Relaxed surfaces of KTeO3 (Fm-3m)

Miller indices refer to the conventional cell with roughly a = 8.1 Å. A slab's termination, or an adsorbate's site, needn't be the most stable one. Unless it was free, the lattice is the bulk crystal's, which may come from another functional.

A (100) slab (6 K, 18 O and 6 Te atoms), relaxed in r2SCAN with the first 10 atoms held:
30
Lattice="5.7677 0 0 0 5.7677 0 0 0 25.8424" pbc="T T F"
K 2.884 0 11.945
K 0 2.884 11.945
O 2.884 2.884 11.858
O 0 0 12.031
Te 0 0 13.984
O 1.381 1.381 13.984
O 4.387 1.381 13.984
Te 2.884 2.884 13.984
O 1.381 4.387 13.984
O 4.387 4.387 13.984
K 2.884 0 7.852
K 0 2.884 7.852
O 0 0 7.975
O 2.884 2.884 7.991
Te 0 0 9.831
O 1.468 1.468 9.938
O 4.3 1.468 9.938
Te 2.884 2.884 9.853
O 1.468 4.3 9.938
O 4.3 4.3 9.938
O 0 0 15.984
K 2.884 0 16.065
K 0 2.884 16.065
O 2.884 2.884 16.242
Te 0 0 17.936
O 1.387 1.387 18.039
O 4.381 1.387 18.039
O 1.387 4.381 18.039
O 4.381 4.381 18.039
Te 2.884 2.884 18.132

A (111) slab (12 K, 36 O and 12 Te atoms), relaxed in r2SCAN with the first 22 atoms held:
60
Lattice="5.7677 0 0 0 9.9899 0 0 0 29.6879" pbc="T T F"
Te 0 3.33 12.489
Te 2.884 8.325 12.489
O 0 1.736 13.617
O 1.381 4.127 13.617
O 4.387 4.127 13.617
O 2.884 6.731 13.617
O 1.503 9.122 13.617
O 4.265 9.122 13.617
K 2.884 1.665 13.667
K 0 6.66 13.667
Te 0 0 14.844
Te 2.884 4.995 14.844
K 0 3.33 16.021
K 2.884 8.325 16.021
O 1.503 0.868 16.071
O 4.265 0.868 16.071
O 2.884 3.259 16.071
O 1.381 5.863 16.071
O 4.387 5.863 16.071
O 0 8.254 16.071
Te 2.884 1.665 17.199
Te 0 6.66 17.199
Te 0 9.847 7.896
O 1.412 0.882 8.487
O 4.356 0.882 8.487
K 0 3.734 8.613
O 2.884 3.392 8.994
K 2.884 8.144 9.022
O 1.363 6.053 9.176
O 4.405 6.053 9.176
O 0 8.551 9.272
Te 2.884 1.918 10.018
Te 0 6.639 10.228
K 2.884 5.062 11.145
O 1.371 2.541 11.34
O 4.397 2.541 11.34
O 2.884 9.717 11.291
K 0 0.05 11.409
O 0 4.974 11.397
O 1.361 7.446 11.471
O 4.407 7.446 11.471
O 1.361 2.544 18.217
O 4.407 2.544 18.217
O 0 5.016 18.291
O 1.371 7.449 18.348
O 4.397 7.449 18.348
K 0 9.94 18.279
O 2.884 0.273 18.397
K 2.884 4.928 18.543
Te 0 3.351 19.46
Te 2.884 8.072 19.67
O 0 1.439 20.416
O 1.363 3.937 20.512
O 4.405 3.937 20.512
K 2.884 1.846 20.666
O 2.884 6.598 20.694
K 0 6.256 21.075
O 1.412 9.108 21.201
O 4.356 9.108 21.201
Te 0 0.143 21.792

A (311) slab (10 K, 30 O and 10 Te atoms), relaxed in r2SCAN with the first 16 atoms held:
50
Lattice="5.7677 0 0 -2.8838 9.5646 0 0 0 27.8567" pbc="T T F"
Te 2.884 0.87 12.11
O 1.503 2.118 12.699
O 4.265 2.118 12.699
K 0 6.956 12.725
O 2.884 6.919 12.803
Te 0 3.478 13.34
O 2.884 0.037 13.876
K 0 0 13.954
O 1.503 4.838 13.981
O 4.265 4.838 13.981
Te 2.884 6.087 14.569
K 2.884 2.609 15.184
O -1.503 7.336 15.158
O 1.503 7.336 15.158
O 0 2.572 15.262
Te 0 8.695 15.799
O 1.32 1.469 7.845
K 2.945 6.172 7.854
O 0.136 6.227 8.152
Te 2.585 2.637 8.423
K -0.149 8.717 8.908
O 1.552 4.052 9.212
O 4.498 4.052 9.18
O 2.811 8.432 9.196
Te 0.004 5.279 9.716
K -0.086 1.618 10.129
O 2.952 1.707 10.081
O -1.435 6.495 10.481
O 1.465 6.398 10.573
Te 2.864 7.784 10.911
K 2.935 4.325 11.529
O 0.041 4.382 11.539
O 1.449 9.032 11.531
O -1.516 9.064 11.509
O 1.47 0.373 16.278
O 4.31 0.359 16.252
O 2.93 5.115 16.343
K -0.053 5.181 16.4
Te -0.032 1.777 17.053
O 1.44 2.949 17.508
O 4.334 2.919 17.482
O 0.045 7.949 17.656
K 2.817 7.957 17.726
Te 2.742 4.438 18.186
O 1.43 5.676 18.539
O -0.009 0.838 18.609
O -1.476 5.808 18.685
K 2.757 0.96 19.006
Te -0.274 7.043 19.439
O -1.433 8.315 20.018

A (221) slab (16 K, 48 O and 16 Te atoms), relaxed in r2SCAN with the first 32 atoms held:
80
Lattice="5.7677 0 0 0 17.303 0 0 0 26.551" pbc="T T F"
K 2.884 1.923 11.236
K 0 10.574 11.236
O 0 1.841 11.265
Te 0 0 11.916
Te 2.884 8.652 11.916
O 1.503 12.957 11.858
O 4.265 12.957 11.858
O 1.503 4.346 11.974
O 4.265 4.346 11.974
O 2.884 6.647 12.625
K 0 6.729 12.596
K 2.884 15.38 12.596
O 0 15.462 12.567
O 1.381 0.46 13.218
O 4.387 0.46 13.218
Te 2.884 4.806 13.275
O 1.381 9.153 13.333
O 4.387 9.153 13.333
Te 0 13.458 13.275
O 2.884 2.965 13.926
K 0 2.884 13.955
O 0 11.454 13.984
K 2.884 11.535 13.955
Te 2.884 0.961 14.635
O 1.503 5.267 14.577
O 4.265 5.267 14.577
Te 0 9.613 14.635
O 1.503 13.959 14.693
O 4.265 13.959 14.693
K 2.884 7.69 15.315
O 0 7.772 15.286
K 0 16.342 15.315
Te 0.306 11.421 7.713
O 0.529 9.597 8.034
K 5.482 1.35 8.116
O 1.906 6.999 8.141
O 0.693 16.098 8.052
O 3.092 0.402 8.229
K 3.28 9.215 8.233
O 4.321 11.645 8.213
Te 2.196 16.365 9.013
Te 0.44 7.406 9.118
O 1.049 12.073 9.325
O 1.504 3.29 9.413
O 4.481 3.387 9.428
O 2.85 14.709 9.433
K 3.075 5.431 9.779
K 5.418 14.404 9.751
O 0.135 5.723 10.098
Te 0.133 3.745 10.501
Te 2.812 12.421 10.583
O 4.588 16.849 10.591
O 1.32 8.216 10.681
O 4.169 8.242 10.662
O 1.634 16.922 10.736
O 2.813 10.583 11.219
O 2.93 16.41 15.081
O 4.504 1.364 15.82
O 1.642 1.465 15.88
Te 5.637 5.901 15.882
O 4.181 9.961 15.896
O 1.213 9.967 15.984
Te 2.919 14.538 16.02
O 2.946 12.52 16.597
K 2.494 3.834 16.714
K 0.104 12.953 16.883
O 5.677 3.626 17.084
O 1.548 15.002 17.138
O 4.259 15.063 17.147
O 4.128 6.305 17.153
Te 3.297 10.841 17.413
Te 5.08 1.951 17.537
O 1.463 6.507 17.889
O 0.307 0.725 18.383
K 0.34 8.987 18.352
O 4.757 11.199 18.429
O 3.558 2.19 18.476
K 2.636 16.846 18.56
Te 3.094 6.601 18.761
O 3.346 8.4 18.893
